Relaxed surfaces of Cd3Mg2Se5 (Cmc21)

Miller indices refer to the conventional cell with roughly a = 4.3 Å, b = 37.0 Å, c = 6.9 Å. A slab's termination, or an adsorbate's site, needn't be the most stable one. Unless it was free, the lattice is the bulk crystal's, which may come from another functional.

A (010) slab (6 Cd, 4 Mg and 10 Se atoms), relaxed in r2SCAN+rVV10 with the first 8 atoms held:
20
Lattice="4.2742 0 0 0 6.9526 0 0 0 30.3803" pbc="T T F"
Se 0 0.82 12.014
Cd 0 3.472 12.068
Cd 0 6.941 14.525
Se 0 4.294 14.581
Mg 2.137 3.483 15.747
Se 2.137 0.918 15.767
Cd 2.137 0.004 18.245
Se 2.137 4.314 18.168
Se 0 4.043 7.056
Cd 0 6.434 7.82
Mg 2.137 3.44 8.307
Se 2.137 0.829 8.474
Se 2.137 4.351 10.768
Mg 2.137 6.92 10.901
Cd 0 3.434 19.422
Se 0 0.795 19.585
Se 0 4.321 21.932
Mg 0 6.926 22.068
Cd 2.137 2.965 22.55
Se 2.137 0.577 23.314

A (1 15 0) slab (30 Cd, 20 Mg and 50 Se atoms), relaxed in r2SCAN+rVV10:
100
Lattice="6.9526 0 0 0 36.9906 0 0 0 23.0419" pbc="T T F"
Se 4.383 2.399 7.047
Se 0.896 27.312 7.022
Se 4.295 31.996 6.962
Se 0.813 5.104 7.076
Se 4.383 17.172 7.088
Se 0.816 19.868 7.101
Se 0.82 34.854 7.095
Se 4.282 9.816 7.162
Se 0.903 12.59 7.158
Se 4.282 24.553 7.181
Mg 6.73 2.925 7.711
Cd 3.236 4.589 7.725
Mg 3.253 12.012 7.743
Mg 6.737 17.688 7.736
Mg 3.233 26.753 7.695
Cd 6.678 32.612 7.679
Cd 3.22 34.207 7.694
Cd 6.699 10.385 7.765
Cd 3.236 19.362 7.769
Cd 6.702 25.138 7.755
Cd 3.574 30.91 9.24
Se 0.903 1.339 9.346
Cd 3.591 1.348 9.312
Cd 0.105 6.23 9.33
Mg 3.577 8.675 9.32
Mg 0.11 13.636 9.334
Se 4.465 13.581 9.34
Cd 3.595 16.099 9.346
Cd 0.094 20.998 9.35
Cd 0.114 28.421 9.262
Se 4.383 28.375 9.272
Se 0.903 30.962 9.346
Se 4.469 35.827 9.346
Mg 0.108 35.875 9.317
Se 4.376 6.223 9.432
Se 0.986 8.739 9.407
Se 0.906 16.092 9.36
Mg 3.579 23.446 9.354
Se 0.989 23.499 9.396
Se 4.373 20.993 9.481
Se 0.889 34.599 11.438
Cd 0.085 2.567 11.541
Mg 3.571 5.015 11.539
Se 4.46 9.849 11.464
Mg 0.095 9.902 11.503
Se 0.888 12.368 11.468
Cd 3.562 12.351 11.501
Se 4.374 24.653 11.506
Cd 3.563 27.191 11.488
Se 0.898 27.255 11.536
Mg 0.092 32.137 11.463
Se 4.461 32.093 11.464
Cd 3.557 34.59 11.488
Se 4.364 2.55 11.574
Se 0.984 5.068 11.578
Cd 0.08 17.318 11.554
Se 4.365 17.309 11.604
Se 0.985 19.815 11.578
Mg 3.568 19.771 11.579
Cd 0.087 24.717 11.554
Se 4.462 6.178 13.635
Se 0.9 8.695 13.61
Se 4.465 28.409 13.646
Se 0.897 30.915 13.561
Se 0.989 1.337 13.702
Mg 3.587 1.282 13.708
Mg 0.1 6.243 13.722
Cd 3.582 8.688 13.712
Cd 0.115 13.57 13.729
Se 4.379 13.579 13.696
Mg 3.584 16.033 13.724
Se 0.993 16.081 13.695
Se 4.379 20.947 13.696
Mg 0.103 28.463 13.688
Cd 3.57 30.911 13.692
Cd 0.118 35.809 13.696
Se 4.382 35.817 13.682
Cd 0.098 20.999 13.802
Se 0.906 23.534 13.77
Cd 3.59 23.488 13.78
Mg 6.73 2.906 15.299
Cd 3.223 4.532 15.276
Cd 6.712 10.329 15.317
Mg 3.254 11.992 15.331
Cd 6.696 17.701 15.347
Mg 6.709 25.155 15.347
Cd 3.225 26.77 15.287
Cd 6.713 32.547 15.273
Mg 3.26 34.22 15.306
Cd 3.202 19.296 15.363
Se 4.38 2.327 15.884
Se 0.806 5.101 15.879
Se 4.296 17.054 15.947
Se 0.806 27.356 15.86
Se 4.293 32.04 15.941
Se 4.29 9.813 15.966
Se 0.907 12.519 15.995
Se 4.372 24.596 16.02
Se 0.907 34.736 15.954
Se 0.819 19.912 16.08

A (010) slab (6 Cd, 4 Mg and 10 Se atoms), relaxed in r2SCAN+rVV10 with the first 8 atoms held:
20
Lattice="4.2742 0 0 0 6.9526 0 0 0 30.4362" pbc="T T F"
Se 0 0.818 12.157
Cd 0 3.465 12.213
Se 0 4.296 14.723
Cd 0 6.948 14.67
Se 2.137 0.915 15.927
Mg 2.137 3.484 15.892
Mg 2.137 0.008 18.326
Se 2.137 4.392 18.29
Se 0 4.078 6.981
Cd 0 6.432 7.881
Cd 2.137 3.479 8.381
Se 2.137 0.782 8.599
Se 2.137 4.355 10.927
Mg 2.137 6.923 11.038
Se 0 0.783 19.522
Cd 0 3.433 19.503
Se 0 4.253 22.044
Cd 0 0.035 22.112
Mg 2.137 3.053 22.681
Se 2.137 0.718 23.456

A (150) slab (18 Cd, 12 Mg and 30 Se atoms), relaxed in r2SCAN+rVV10:
60
Lattice="6.9526 0 0 0 21.3274 0 0 0 23.0868" pbc="T T F"
Se 0.856 17.084 6.927
Se 0.755 0.111 6.97
Se 0.754 4.262 6.999
Se 0.863 8.623 7.02
Se 0.754 12.766 6.995
Cd 3.116 0.037 7.848
Mg 3.175 8.573 7.847
Mg 3.151 17.071 7.818
Cd 3.114 4.316 7.875
Cd 3.112 12.824 7.88
Cd 0.145 19.229 8.24
Mg 0.109 2.178 8.314
Cd 0.144 6.457 8.287
Mg 0.109 10.679 8.31
Cd 0.125 14.965 8.271
Se 4.46 2.174 8.519
Se 4.452 10.665 8.496
Se 4.392 19.178 8.467
Se 4.39 6.477 8.589
Se 4.38 14.991 8.592
Se 0.928 2.131 10.799
Se 0.929 10.64 10.797
Se 1.018 14.965 10.826
Se 0.929 19.273 10.826
Se 1.021 6.47 10.853
Cd 3.583 2.175 11.048
Cd 3.588 10.684 11.041
Cd 3.582 19.216 11.02
Mg 3.594 6.441 11.05
Mg 3.588 14.951 11.053
Mg 0.111 0.039 12.034
Cd 0.111 4.307 12.046
Mg 0.118 8.549 12.037
Cd 0.107 12.816 12.038
Cd 0.106 17.102 12.067
Se 4.497 8.521 12.234
Se 4.495 0.025 12.261
Se 4.405 4.35 12.29
Se 4.404 12.86 12.287
Se 4.406 17.045 12.261
Se 0.904 -0.001 14.495
Se 0.914 8.514 14.497
Se 0.975 4.325 14.59
Se 0.984 12.817 14.567
Se 0.916 17.14 14.62
Cd 3.601 0.025 14.816
Mg 3.585 4.312 14.777
Cd 3.62 8.533 14.8
Mg 3.585 12.813 14.773
Cd 3.621 17.089 14.847
Cd 6.589 2.167 15.207
Mg 6.651 6.417 15.24
Cd 6.59 10.675 15.212
Cd 6.592 14.953 15.239
Mg 6.627 19.247 15.269
Se 4.23 2.224 16.091
Se 4.34 6.367 16.067
Se 4.23 10.728 16.088
Se 4.232 14.879 16.117
Se 4.333 19.233 16.16

A (110) slab (18 Cd, 12 Mg and 30 Se atoms), relaxed in r2SCAN+rVV10:
60
Lattice="6.9526 0 0 0 18.5807 0 0 0 26.5689" pbc="T T F"
Se 0.783 2.734 7.046
Se 4.274 5.546 7.37
Cd 3.169 3.272 7.77
Se 0.811 10.268 7.828
Cd 6.67 4.869 7.962
Se 4.379 12.926 8.156
Cd 3.229 10.669 8.579
Se 0.893 17.5 8.66
Mg 6.72 12.325 8.794
Mg 0.116 1.308 9.056
Se 4.452 1.424 9.163
Mg 3.218 17.815 9.418
Mg 3.546 6.393 9.647
Se 0.963 6.348 9.74
Cd 0.077 8.846 9.893
Se 4.361 8.802 10.031
Cd 3.552 13.718 10.504
Se 0.88 13.654 10.652
Cd 0.095 16.217 10.768
Se 4.374 16.205 10.977
Se 0.896 2.353 11.332
Cd 3.561 2.441 11.484
Se 4.372 4.952 11.653
Cd 0.082 4.855 11.75
Se 0.893 9.85 12.24
Cd 3.545 9.776 12.366
Se 4.463 12.258 12.551
Mg 0.085 12.253 12.654
Se 0.988 17.149 13.113
Mg 3.566 17.118 13.238
Mg 0.089 0.971 13.331
Se 4.465 0.94 13.456
Mg 3.562 5.836 13.915
Se 0.987 5.831 14.018
Cd 0.068 8.313 14.203
Se 4.369 8.239 14.329
Cd 3.558 13.234 14.818
Se 0.896 13.137 14.915
Cd 0.085 15.648 15.085
Se 4.373 15.736 15.237
Se 0.897 1.884 15.592
Cd 3.571 1.872 15.801
Se 4.356 4.435 15.917
Cd 0.075 4.371 16.065
Se 0.884 9.287 16.538
Cd 3.553 9.243 16.676
Se 4.44 11.741 16.829
Mg 0.069 11.697 16.922
Mg 6.695 0.274 17.151
Se 0.975 16.665 17.406
Mg 3.593 16.781 17.513
Mg 3.244 5.764 17.775
Se 4.369 0.589 17.909
Cd 6.705 7.42 17.99
Se 0.903 5.163 18.413
Cd 3.194 13.22 18.607
Se 4.287 7.821 18.741
Cd 6.646 14.817 18.799
Se 0.798 12.543 19.199
Se 4.259 15.355 19.523

A (100) slab (30 Cd, 20 Mg and 50 Se atoms), relaxed in r2SCAN+rVV10:
100
Lattice="6.9526 0 0 0 36.9147 0 0 0 22.9285" pbc="T T F"
Se 0.817 9.801 6.976
Se 4.386 12.519 6.977
Se 0.908 17.14 6.987
Se 4.384 19.775 6.987
Se 0.909 24.396 6.977
Se 4.293 27.114 6.976
Se 0.807 2.262 7.092
Se 4.283 5.118 7.087
Se 0.807 31.797 7.087
Se 4.284 34.653 7.092
Cd 3.233 10.325 7.644
Mg 6.731 11.972 7.634
Mg 3.267 17.636 7.618
Mg 6.744 19.279 7.618
Mg 3.254 24.943 7.634
Cd 6.709 26.59 7.644
Cd 3.209 2.881 7.713
Cd 6.685 4.501 7.703
Cd 3.209 32.414 7.703
Cd 6.685 34.034 7.713
Cd 0.101 8.676 9.231
Cd 3.597 13.579 9.238
Cd 0.128 16.04 9.231
Cd 3.604 20.875 9.231
Cd 0.121 23.335 9.238
Cd 3.577 28.239 9.231
Mg 0.093 1.21 9.297
Se 4.454 1.214 9.323
Se 0.981 6.169 9.305
Mg 3.568 6.189 9.281
Se 4.378 8.636 9.292
Se 0.913 13.497 9.32
Se 4.39 16.119 9.321
Se 0.914 20.795 9.321
Se 4.389 23.418 9.32
Se 0.902 28.279 9.292
Mg 0.092 30.726 9.281
Se 4.457 30.746 9.305
Se 0.978 35.701 9.323
Mg 3.569 35.705 9.297
Se 0.885 2.404 11.464
Cd 3.557 2.48 11.464
Cd 0.076 4.949 11.464
Se 4.36 5.024 11.464
Se 0.893 9.914 11.464
Cd 3.556 9.887 11.464
Mg 0.099 12.362 11.464
Se 4.468 12.387 11.464
Se 0.989 17.239 11.464
Mg 3.576 17.254 11.464
Mg 0.099 19.66 11.464
Se 4.465 19.676 11.464
Se 0.991 24.528 11.464
Mg 3.576 24.552 11.464
Cd 0.08 27.028 11.464
Se 4.37 27.001 11.464
Se 0.883 31.891 11.464
Cd 3.552 31.965 11.464
Cd 0.081 34.435 11.464
Se 4.361 34.511 11.464
Mg 0.093 1.21 13.631
Se 4.454 1.214 13.605
Se 0.981 6.169 13.624
Mg 3.568 6.189 13.648
Se 4.378 8.636 13.636
Se 0.913 13.497 13.608
Se 4.39 16.119 13.608
Se 0.914 20.795 13.608
Se 4.389 23.418 13.608
Se 0.902 28.279 13.636
Mg 0.092 30.726 13.648
Se 4.457 30.746 13.624
Se 0.978 35.701 13.605
Mg 3.569 35.705 13.631
Cd 0.101 8.676 13.697
Cd 3.597 13.579 13.69
Cd 0.128 16.04 13.698
Cd 3.604 20.875 13.698
Cd 0.121 23.335 13.69
Cd 3.577 28.239 13.697
Cd 3.209 2.881 15.216
Cd 6.685 4.501 15.225
Cd 3.209 32.414 15.225
Cd 6.685 34.034 15.216
Cd 3.233 10.325 15.285
Mg 6.731 11.972 15.294
Mg 3.267 17.636 15.31
Mg 6.744 19.279 15.31
Mg 3.254 24.943 15.294
Cd 6.709 26.59 15.285
Se 0.807 2.262 15.837
Se 4.283 5.118 15.842
Se 0.807 31.797 15.842
Se 4.284 34.653 15.837
Se 0.908 17.14 15.941
Se 4.384 19.775 15.941
Se 0.817 9.801 15.952
Se 4.386 12.519 15.951
Se 0.909 24.396 15.951
Se 4.293 27.114 15.952

A (170) slab (24 Cd, 16 Mg and 40 Se atoms), relaxed in r2SCAN+rVV10 with the first 30 atoms held:
80
Lattice="6.9526 0 0 0 23.7586 0 0 0 27.8968" pbc="T T F"
Se 4.296 3.529 11.435
Se 0.918 14.188 11.821
Mg 3.483 14.172 11.808
Se 4.392 7.646 12.02
Mg 0.008 7.674 12.043
Cd 3.48 18.411 12.493
Se 0.837 18.471 12.541
Se 4.294 11.921 12.734
Cd 6.941 11.878 12.699
Se 0.818 22.603 13.14
Cd 3.465 22.646 13.175
Se 4.314 16.053 13.333
Cd 0.004 16.113 13.381
Mg 3.484 3.092 13.831
Se 0.915 3.119 13.854
Se 4.394 20.336 14.053
Mg 0.007 20.351 14.066
Se 0.82 7.236 14.439
Cd 3.472 7.277 14.473
Cd 6.948 0.797 14.722
Se 4.296 0.838 14.756
Se 0.918 11.496 15.141
Mg 3.483 11.481 15.129
Se 4.392 4.955 15.341
Mg 0.008 4.982 15.364
Cd 3.48 15.719 15.813
Se 0.837 15.779 15.862
Cd 6.941 9.186 16.02
Se 4.294 9.229 16.055
Se 0.818 19.912 16.46
Se 0.763 8.586 7.041
Se 0.646 12.694 7.628
Mg 3.106 8.27 7.793
Se 4.173 6.034 8.049
Se 0.745 16.938 8.294
Cd 6.597 6.761 8.44
Cd 3.034 12.542 8.413
Mg 0.017 10.447 8.621
Se 4.351 10.313 8.692
Mg 3.082 16.783 9.03
Se 0.656 21.197 9.007
Cd 0.071 14.625 9.307
Se 4.297 14.597 9.417
Se 0.672 1.519 9.63
Cd 3.052 21.009 9.745
Cd 0.098 18.826 9.985
Se 4.326 18.758 9.998
Cd 3.078 1.499 10.386
Mg 3.463 5.772 10.465
Se 0.875 5.78 10.554
Mg 0.049 23.024 10.671
Se 4.39 23.027 10.71
Se 0.791 9.934 11.073
Cd 3.449 9.958 11.192
Cd 0.013 3.359 11.342
Cd 3.481 20.083 16.555
Se 4.281 13.351 16.706
Cd 6.931 13.429 16.667
Se 0.906 0.432 17.204
Mg 3.526 0.419 17.226
Se 4.354 17.675 17.359
Mg 6.939 17.667 17.429
Cd 6.556 21.947 17.504
Se 0.834 4.573 17.757
Cd 3.565 4.564 17.873
Mg 6.582 2.393 18.165
Se 4.151 21.921 18.266
Se 0.902 8.816 18.485
Mg 3.512 8.781 18.507
Cd 6.509 6.605 18.77
Se 4.236 2.235 18.851
Se 0.821 13.087 19.179
Cd 3.535 12.909 19.261
Cd 3.118 16.644 19.441
Se 4.113 6.523 19.522
Cd 6.513 10.837 19.451
Se 0.698 17.375 19.838
Mg 6.573 15.144 20.086
Se 4.131 10.563 20.221
Se 4.238 14.855 20.886

A (130) slab (18 Cd, 12 Mg and 30 Se atoms), relaxed in r2SCAN+rVV10:
60
Lattice="6.9526 0 0 0 19.5392 0 0 0 26.5155" pbc="T T F"
Se 0.869 7.811 6.975
Se 0.767 3.566 7.777
Mg 3.192 8.084 7.825
Se 4.273 10.338 7.836
Cd 6.692 9.652 8.345
Cd 3.126 3.829 8.626
Se 0.87 19.093 8.601
Cd 0.126 5.928 8.653
Se 4.376 6.096 8.919
Se 0.783 14.819 9.365
Mg 3.185 19.197 9.412
Mg 0.117 1.807 9.502
Se 4.459 1.833 9.661
Cd 3.149 15.02 10.221
Cd 3.532 10.737 10.304
Cd 0.153 17.207 10.251
Se 0.869 10.771 10.431
Se 4.4 17.287 10.546
Se 0.996 6.521 11.147
Mg 0.067 13.136 11.114
Mg 3.568 6.511 11.341
Se 4.448 13.036 11.278
Se 0.915 2.275 11.948
Se 4.385 8.839 11.992
Cd 3.576 2.318 12.148
Cd 0.089 8.837 12.071
Cd 0.089 4.665 12.767
Se 1.018 17.704 12.772
Se 4.384 4.697 12.96
Mg 3.594 17.701 12.972
Mg 0.118 0.435 13.544
Se 0.907 13.44 13.556
Se 4.494 0.433 13.743
Cd 3.565 13.472 13.748
Cd 3.565 9.3 14.444
Cd 0.1 15.818 14.367
Se 0.909 9.298 14.523
Se 4.391 15.861 14.567
Se 0.971 5.1 15.238
Mg 0.092 11.626 15.174
Mg 3.543 5.001 15.402
Se 4.473 11.616 15.368
Se 0.924 0.85 15.969
Se 4.346 7.366 16.084
Cd 0.056 7.399 16.211
Cd 3.629 0.93 16.264
Cd 6.625 3.117 16.294
Se 0.983 16.304 16.855
Mg 3.593 16.329 17.013
Mg 6.661 18.479 17.103
Se 4.259 3.317 17.151
Se 0.9 12.041 17.597
Cd 3.602 12.208 17.862
Cd 6.602 14.307 17.89
Se 4.347 18.583 17.915
Cd 3.216 8.485 18.171
Se 0.796 7.799 18.68
Mg 6.668 10.053 18.69
Se 4.244 14.571 18.739
Se 4.346 10.326 19.54
